Relaxed structures: Pm-3m YPt3(110) on Fm-3m Co2FeGa(110)

1 cell of YPt3(110) on 1 of Co2FeGa(110), with [001] along [1-10]; the film is strained by −2.2% and −2.2% in the plane and +2.3% along its normal. The learned potential PET-MAD placed the film on the substrate, for up to three pairs of terminations. DFT then relaxed up to 6 Å on each side of the interface, with the rest of the substrate held and the rest of the film rigid, and the same atoms of each slab alone.

The interface (12 Co, 6 Fe, 6 Ga, 12 Pt and 4 Y atoms), relaxed in r2SCAN+rVV10:
40
Lattice="3.9973 0 0 0 5.653 0 0 0 35.84" pbc="T T F"
Ga 1.999 0 6.763
Co 0 1.413 6.763
Fe 1.999 2.827 6.763
Co 0 4.24 6.763
Fe 0 0 8.762
Co 1.999 1.413 8.762
Ga 0 2.827 8.762
Co 1.999 4.24 8.762
Ga 1.999 0 10.761
Co 0 1.413 10.761
Fe 1.999 2.827 10.761
Co 0 4.24 10.761
Fe 0.001 0 12.742
Ga 0.001 2.827 12.746
Co 1.999 1.416 12.777
Co 1.999 4.237 12.777
Co 0.002 1.405 14.737
Co 0.002 4.248 14.737
Ga 2.001 0 14.774
Fe 2.001 2.827 14.812
Ga 0.003 2.827 16.637
Fe 0.003 0 16.678
Co 2.003 1.312 16.904
Co 2.003 4.341 16.904
Pt 0.009 1.487 18.751
Pt 0.009 4.166 18.751
Y 2.008 0 20.087
Pt 2.007 2.827 20.212
Pt 0.009 1.399 21.617
Pt 0.009 4.254 21.617
Pt 2.008 0 23.07
Y 2.008 2.827 23.111
Pt 0.009 1.42 24.572
Pt 0.011 4.233 24.573
Y 2.007 0.002 26.017
Pt 2.009 2.83 26.125
Pt 0.009 1.441 27.63
Pt 0.009 4.214 27.63
Pt 2.011 5.652 28.808
Y 2.003 2.83 29.056

The strained slab of Pm-3m YPt3(110) alone (12 Pt and 4 Y atoms), relaxed in r2SCAN+rVV10:
16
Lattice="3.9973 0 0 0 5.653 0 0 0 24" pbc="T T F"
Pt 0.019 1.453 6.868
Pt 0.019 4.196 6.868
Y 2.018 5.651 8.157
Pt 2.018 2.825 8.291
Pt 0.019 1.408 9.719
Pt 0.02 4.24 9.719
Pt 2.018 5.65 11.15
Y 2.018 2.824 11.2
Pt 0.019 1.417 12.642
Pt 0.02 4.229 12.643
Y 2.017 5.652 14.087
Pt 2.018 2.827 14.194
Pt 0.019 1.437 15.699
Pt 0.019 4.211 15.7
Pt 2.02 5.649 16.878
Y 2.013 2.827 17.126

The interface (12 Co, 6 Fe, 6 Ga, 12 Pt and 4 Y atoms), relaxed in r2SCAN+rVV10:
40
Lattice="3.9973 0 0 0 5.653 0 0 0 38.4" pbc="T T F"
Ga 1.999 0 7.599
Co 0 1.413 7.599
Fe 1.999 2.827 7.599
Co 0 4.24 7.599
Fe 0 0 9.598
Co 1.999 1.413 9.598
Ga 0 2.827 9.598
Co 1.999 4.24 9.598
Ga 1.999 0 11.596
Co 0 1.413 11.596
Fe 1.999 2.827 11.596
Co 0 4.24 11.596
Co 1.999 1.412 13.601
Ga 0 2.817 13.592
Co 1.999 4.231 13.604
Fe 0 5.65 13.592
Ga 1.999 0.016 15.58
Co 0 1.413 15.642
Fe 1.999 2.804 15.598
Co 0 4.229 15.578
Co 1.999 4.236 17.518
Fe 0 5.585 17.549
Ga 0 2.917 17.634
Co 1.999 1.413 17.779
Pt 0.001 1.376 19.546
Y 2 4.981 20.433
Pt 2 2.216 20.992
Pt 0.001 0.712 22.198
Pt 0.001 3.636 22.201
Pt 2 5.002 23.625
Y 2 2.177 23.774
Pt 0.001 0.765 25.193
Pt 0.001 3.592 25.193
Y 1.999 4.998 26.626
Pt 2 2.162 26.726
Pt 0 3.57 28.149
Pt 0.001 0.802 28.172
Pt 2.001 5.093 29.486
Y 1.996 2.198 29.823
Pt 0.004 4.034 30.851

The strained slab of Pm-3m YPt3(110) alone (12 Pt and 4 Y atoms), relaxed in r2SCAN+rVV10:
16
Lattice="3.9973 0 0 0 5.653 0 0 0 25.6" pbc="T T F"
Pt 0.003 1.095 7.192
Y 2.001 4.942 8.189
Pt 2.002 2.205 8.544
Pt 0.003 3.582 9.84
Pt 0.003 0.704 9.851
Pt 2.002 4.925 11.256
Y 2.002 2.112 11.382
Pt 0.003 0.698 12.798
Pt 0.003 3.525 12.798
Y 2.001 4.931 14.232
Pt 2.002 2.095 14.331
Pt 0.003 0.735 15.778
Pt 0.002 3.503 15.755
Pt 2.003 5.026 17.091
Y 1.998 2.131 17.428
Pt 0.006 3.967 18.456

The interface (12 Co, 6 Fe, 6 Ga, 12 Pt and 4 Y atoms), relaxed in r2SCAN+rVV10:
40
Lattice="3.9973 0 0 0 5.653 0 0 0 35.84" pbc="T T F"
Ga 1.999 0 6.673
Co 0 1.413 6.673
Fe 1.999 2.827 6.673
Co 0 4.24 6.673
Fe 0 0 8.672
Co 1.999 1.413 8.672
Ga 0 2.827 8.672
Co 1.999 4.24 8.672
Ga 1.999 0 10.67
Co 0 1.413 10.67
Fe 1.999 2.827 10.67
Co 0 4.24 10.67
Fe 3.997 0 12.67
Co 1.998 1.418 12.665
Ga 0 2.827 12.685
Co 1.998 4.235 12.665
Ga 1.997 0 14.632
Co 3.995 1.39 14.691
Fe 1.997 2.827 14.674
Co 3.995 4.263 14.691
Co 1.995 1.382 16.622
Ga 3.993 2.827 16.628
Co 1.995 4.272 16.622
Fe 3.992 0 16.857
Pt 1.992 0.002 18.796
Y 1.994 2.829 19.047
Pt 3.991 1.395 20.429
Pt 3.992 4.263 20.43
Y 1.992 0.003 21.91
Pt 1.992 2.829 21.926
Pt 3.99 1.421 23.404
Pt 3.99 4.237 23.405
Pt 1.992 0.004 24.858
Y 1.991 2.829 24.866
Pt 3.991 1.407 26.316
Pt 3.992 4.25 26.317
Pt 1.995 2.832 27.791
Y 1.991 0.005 27.867
Pt 3.991 1.463 29.159
Pt 3.993 4.202 29.158

The strained slab of Pm-3m YPt3(110) alone (12 Pt and 4 Y atoms), relaxed in r2SCAN+rVV10:
16
Lattice="3.9973 0 0 0 5.653 0 0 0 24" pbc="T T F"
Y 1.985 2.832 6.904
Pt 1.986 0.005 7.162
Pt 3.985 1.444 8.314
Pt 3.985 4.219 8.314
Pt 1.986 2.832 9.815
Y 1.986 0.006 9.92
Pt 3.985 1.429 11.352
Pt 3.985 4.234 11.353
Pt 1.987 0.006 12.822
Y 1.986 2.831 12.83
Pt 3.985 1.409 14.28
Pt 3.986 4.252 14.28
Y 1.986 0.006 15.831
Pt 1.989 2.834 15.755
Pt 3.986 1.465 17.122
Pt 3.987 4.204 17.122
